Relaxed point defects in TaFO2 (P3121)

Each is one defect in a periodic cell, named by the atoms that it adds and removes. Nearby atoms may have rearranged, and its site needn't be the most stable one. Unless it was free, the lattice is the bulk crystal's, which may come from another functional.

O in place of one F atom (F35O73Ta36, charge -1), relaxed in r2SCAN:
144
Lattice="11.1118 0 -6.7142 -5.5559 9.6231 -6.7142 5.5559 9.6231 6.7142" pbc="T T T"
F 5.959 8.908 -12.315
Ta 2.047 9.632 -11.19
O 7.324 7.974 -10.193
F 5.959 10.342 -10.084
O 3.243 10.35 -9.982
Ta 7.319 6.59 -8.961
Ta 4.543 11.448 -8.994
O 8.89 7.154 -7.966
F 7.503 4.809 -7.852
O 3.33 7.17 -7.944
O 6.115 11.984 -7.948
O 8.89 16.784 -7.938
F -0.814 9.627 -7.841
F 4.716 9.636 -7.839
F 7.496 14.44 -7.811
O 8.89 2.457 -7.732
O 0.548 7.266 -7.731
O 6.116 7.284 -7.737
O 3.333 12.106 -7.747
O 8.889 12.094 -7.703
Ta 10.105 7.991 -6.834
Ta 7.322 3.048 -6.722
Ta -1.025 7.863 -6.719
Ta 4.54 7.877 -6.729
Ta 1.764 12.666 -6.718
Ta 7.315 12.658 -6.714
Ta 10.09 17.477 -6.716
O 6.027 4.109 -5.708
O 11.576 4.129 -5.737
O -2.314 8.927 -5.707
O 3.239 8.9 -5.694
O 8.766 8.864 -5.672
O 0.471 13.704 -5.692
O 6.012 13.716 -5.689
O 11.578 13.732 -5.694
O 8.791 18.538 -5.705
F 3.2 4.104 -5.603
F 8.75 4.118 -5.613
F 0.419 8.903 -5.602
F 5.961 8.916 -5.589
F 11.538 8.891 -5.552
F 3.193 13.715 -5.584
F 8.736 13.722 -5.577
O 7.331 1.658 -5.498
O -1.002 6.472 -5.492
O 4.576 6.471 -5.511
O 10.152 6.522 -5.506
O -3.818 11.27 -5.518
O 1.802 11.26 -5.515
O 7.322 11.269 -5.485
O 4.554 16.08 -5.484
O 10.102 16.087 -5.489
Ta -0.724 4.821 -4.477
Ta 4.831 4.825 -4.487
Ta 10.374 4.922 -4.549
Ta -3.519 9.638 -4.484
Ta 2.041 9.621 -4.471
Ta 7.596 9.614 -4.472
Ta 4.82 14.419 -4.465
Ta 10.375 14.435 -4.475
Ta -0.735 14.321 -4.413
O 4.553 3.167 -3.47
O 10.11 3.205 -3.477
O 1.774 7.973 -3.452
O 10.106 12.777 -3.463
O 7.331 17.599 -3.46
F 5.969 0.718 -3.367
F -2.367 5.527 -3.375
F 3.204 5.536 -3.387
F 8.744 5.55 -3.372
O 7.296 7.985 -3.428
O 12.912 7.979 -3.44
F 5.964 10.34 -3.352
F 0.424 10.355 -3.401
O -0.955 12.725 -3.448
O 4.555 12.773 -3.441
F 3.191 15.145 -3.353
F 8.746 15.149 -3.354
O 0.476 5.517 -3.256
O 6.023 5.521 -3.253
O 11.581 5.541 -3.269
O 8.804 10.325 -3.253
F 11.534 10.337 -3.346
O -2.347 10.381 -3.281
O 11.568 15.142 -3.251
O 3.238 10.333 -3.248
O 0.467 15.124 -3.23
O 6.02 15.139 -3.247
Ta 4.538 1.779 -2.241
Ta 1.782 6.575 -2.229
Ta 7.317 6.579 -2.227
Ta 12.871 6.568 -2.245
Ta 4.54 11.37 -2.22
Ta 10.097 11.385 -2.241
Ta 1.749 16.195 -2.242
Ta 7.315 16.206 -2.238
Ta -1.007 11.258 -2.121
O 0.553 2.366 -1.246
O 6.107 2.361 -1.233
F 1.997 4.79 -1.154
O 3.345 7.15 -1.222
O 8.892 7.168 -1.223
O 0.574 12.031 -1.237
O 6.117 11.976 -1.222
O 11.666 11.982 -1.228
O 3.327 16.802 -1.23
F 7.518 4.813 -1.118
O -0.83 9.625 -1.119
F 4.731 9.609 -1.112
F 10.29 9.619 -1.114
F 7.515 14.435 -1.119
F 1.989 14.455 -1.092
O 3.329 2.449 -1.016
O 0.574 7.218 -0.999
O 6.118 7.239 -0.983
O 11.667 7.258 -1.008
O 3.342 12.072 -0.994
O 8.891 12.073 -1.011
O 0.551 16.888 -1.011
Ta 1.748 3.053 -0.005
Ta 4.546 7.799 0.044
Ta 10.104 7.844 0.004
Ta 1.77 12.677 0.003
Ta 7.322 12.666 0
O 3.246 8.902 1.022
O 8.8 8.911 1.015
O 6.025 13.731 1.009
F 3.188 4.069 1.131
F 5.971 8.9 1.128
F 11.526 8.909 1.121
F 3.203 13.726 1.126
O 4.539 6.419 1.24
O 1.769 11.274 1.219
O 7.333 11.276 1.225
Ta 2.047 9.618 2.229
Ta 7.604 9.618 2.237
O 4.553 12.788 3.246
O 7.329 7.968 3.251
F 5.971 10.336 3.35
F 3.195 5.496 3.377
O 3.243 10.341 3.456
O 8.799 10.33 3.46
Ta 4.539 11.394 4.466
F 4.733 9.625 5.591
